Relaxed crystal structures

Na2CdSiO4 (Pmn21), relaxed in r2SCAN:
{"group": "Pmn2_1", "cell": {"a": 6.499, "b": 6.132, "c": 5.454}, "sites": [["Na", "4b", 0.2439, 0.1635, 0], ["Cd", "2a", 0, 0.3634, 0.5058], ["Si", "2a", 0, 0.6697, 0.0092], ["O", "2a", 0, 0.4182, 0.9061], ["O", "2a", 0, 0.6687, 0.3084], ["O", "4b", 0.2063, 0.8021, 0.9146]]}

Li2CaSiO4 (Pmn21), relaxed in r2SCAN:
{"group": "Pmn2_1", "cell": {"a": 7.093, "b": 4.931, "c": 4.874}, "sites": [["Li", "4b", 0.2487, 0.1921, 0], ["Ca", "2a", 0, 0.2557, 0.4849], ["Si", "2a", 0, 0.6945, 0.013], ["O", "2a", 0, 0.365, 0.9567], ["O", "2a", 0, 0.7342, 0.3483], ["O", "4b", 0.1917, 0.8258, 0.8845]]}

Li2PbSiO4 (Pmn21), relaxed in r2SCAN:
{"group": "Pmn2_1", "cell": {"a": 7.259, "b": 4.979, "c": 5.211}, "sites": [["Li", "4b", 0.2455, 0.1833, 0], ["Pb", "2a", 0, 0.2711, 0.4713], ["Si", "2a", 0, 0.7166, 0.0115], ["O", "2a", 0, 0.3851, 1.0294], ["O", "2a", 0, 0.8142, 0.3147], ["O", "4b", 0.1813, 0.8283, 0.86]]}

Na2CaSiO4 (Pc), relaxed in PBEsol:
{"group": "Pn", "cell": {"a": 7.082, "b": 5.907, "c": 5.435, "beta": 90.15}, "sites": [["Na", "2a", 0, 0.3488, 0.5], ["Na", "2a", 0.756, 0.19, 0.0032], ["Ca", "2a", 0.2464, 0.1792, 0.0038], ["Si", "2a", 0.002, 0.6816, 0.0143], ["O", "2a", 0.01, 0.4147, 0.9242], ["O", "2a", 0.9953, 0.6918, 0.3168], ["O", "2a", 0.1939, 0.8161, 0.9209], ["O", "2a", 0.8083, 0.8069, 0.9087]]}

Li2CaSiO4 (I-42m), relaxed in PBEsol:
{"group": "I-42m", "cell": {"a": 5.024, "c": 6.441}, "sites": [["Li", "4d", 0, 0.5, 0.25], ["Ca", "2b", 0, 0, 0.5], ["Si", "2a", 0, 0, 0], ["O", "8i", 0.192, 0.192, 0.1435]]}

Li2CaSiO4 (Pc), relaxed in PBEsol:
{"group": "Pn", "cell": {"a": 6.487, "b": 5.744, "c": 4.966, "beta": 89.7}, "sites": [["Li", "2a", 0, 0.3647, 0.51], ["Li", "2a", 0.7663, 0.2113, 0.0096], ["Ca", "2a", 0.2537, 0.1595, 0.9872], ["Si", "2a", 0.0177, 0.6668, 0.015], ["O", "2a", 0.9952, 0.401, 0.8975], ["O", "2a", 0.0315, 0.6602, 0.3452], ["O", "2a", 0.2326, 0.7829, 0.8978], ["O", "2a", 0.8144, 0.8334, 0.945]]}

Na2BaSiO4 (I-42m), relaxed in PBEsol:
{"group": "I-42m", "cell": {"a": 5.687, "c": 6.895}, "sites": [["Na", "4d", 0, 0.5, 0.25], ["Ba", "2b", 0, 0, 0.5], ["Si", "2a", 0, 0, 0], ["O", "8i", 0.1699, 0.1699, 0.1356]]}

Li2CaSiO4 (Cm), relaxed in PBEsol:
{"group": "Im", "cell": {"a": 14.603, "b": 7.068, "c": 4.895, "beta": 88.78}, "sites": [["Li", "4b", 0.998, 0.2521, 0.5], ["Li", "4b", 0.1643, 0.2517, 1.005], ["Li", "4b", 0.3318, 0.2446, 0.6096], ["Ca", "2a", 0.5001, 0, 0.495], ["Ca", "2a", 0.1574, 0, 0.5576], ["Ca", "2a", 0.8281, 0, 0.5573], ["Si", "2a", 0.0019, 0, 0.0094], ["Si", "2a", 0.6671, 0, 1.0031], ["Si", "2a", 0.3328, 0, 0.1031], ["O", "2a", 0.9847, 0, 0.6754], ["O", "2a", 0.113, 0, 0.0728], ["O", "4b", 0.9591, 0.1967, 0.136], ["O", "2a", 0.6494, 0, 0.6713], ["O", "2a", 0.7794, 0, 0.0392], ["O", "4b", 0.1205, 0.3097, 0.6403], ["O", "2a", 0.3132, 0, 0.4369], ["O", "2a", 0.4447, 0, 0.0554], ["O", "4b", 0.29, 0.1943, 0.9759]]}

Li2CaSiO4 (Pmc21), relaxed in r2SCAN:
{"group": "Pmc2_1", "cell": {"a": 7.07, "b": 4.88, "c": 9.715}, "sites": [["Li", "4c", 0.2508, 0.4458, 0.997], ["Li", "4c", 0.2543, 0.9593, 0.2493], ["Ca", "2b", 0.5, 0.94, -0.0009], ["Ca", "2a", 0, 0.5185, 0.2413], ["Si", "2a", 0, 0.9566, 0.0036], ["Si", "2b", 0.5, 0.4651, 0.2465], ["O", "2a", 0, 0.623, 0.9763], ["O", "2a", 0, 0.0254, 0.1701], ["O", "4c", 0.1944, 0.082, 0.9384], ["O", "2b", 0.5, 0.132, 0.2233], ["O", "2b", 0.5, 0.5128, 0.413], ["O", "4c", 0.3105, 0.5973, 0.1765]]}

Li2CaSiO4 (Cm), relaxed in r2SCAN:
{"group": "Im", "cell": {"a": 14.609, "b": 7.08, "c": 4.892, "beta": 88.79}, "sites": [["Li", "4b", 0.998, 0.2518, 0.5], ["Li", "4b", 0.1633, 0.2521, 0.0059], ["Li", "4b", 0.3312, 0.2449, 0.6076], ["Ca", "2a", 0.4985, 0, 0.4964], ["Ca", "2a", 0.1582, 0, 0.5632], ["Ca", "2a", 0.8281, 0, 0.55], ["Si", "2a", 0.001, 0, 0.0107], ["Si", "2a", 0.6664, 0, 0.0031], ["Si", "2a", 0.3322, 0, 0.0996], ["O", "2a", 0.9844, 0, 0.6781], ["O", "2a", 0.1115, 0, 0.0739], ["O", "4b", 0.9579, 0.1945, 0.1377], ["O", "2a", 0.6487, 0, 0.6728], ["O", "2a", 0.7781, 0, 0.039], ["O", "4b", 0.12, 0.3111, 0.6401], ["O", "2a", 0.3142, 0, 0.4328], ["O", "2a", 0.4435, 0, 0.0502], ["O", "4b", 0.2888, 0.1923, 0.9731]]}
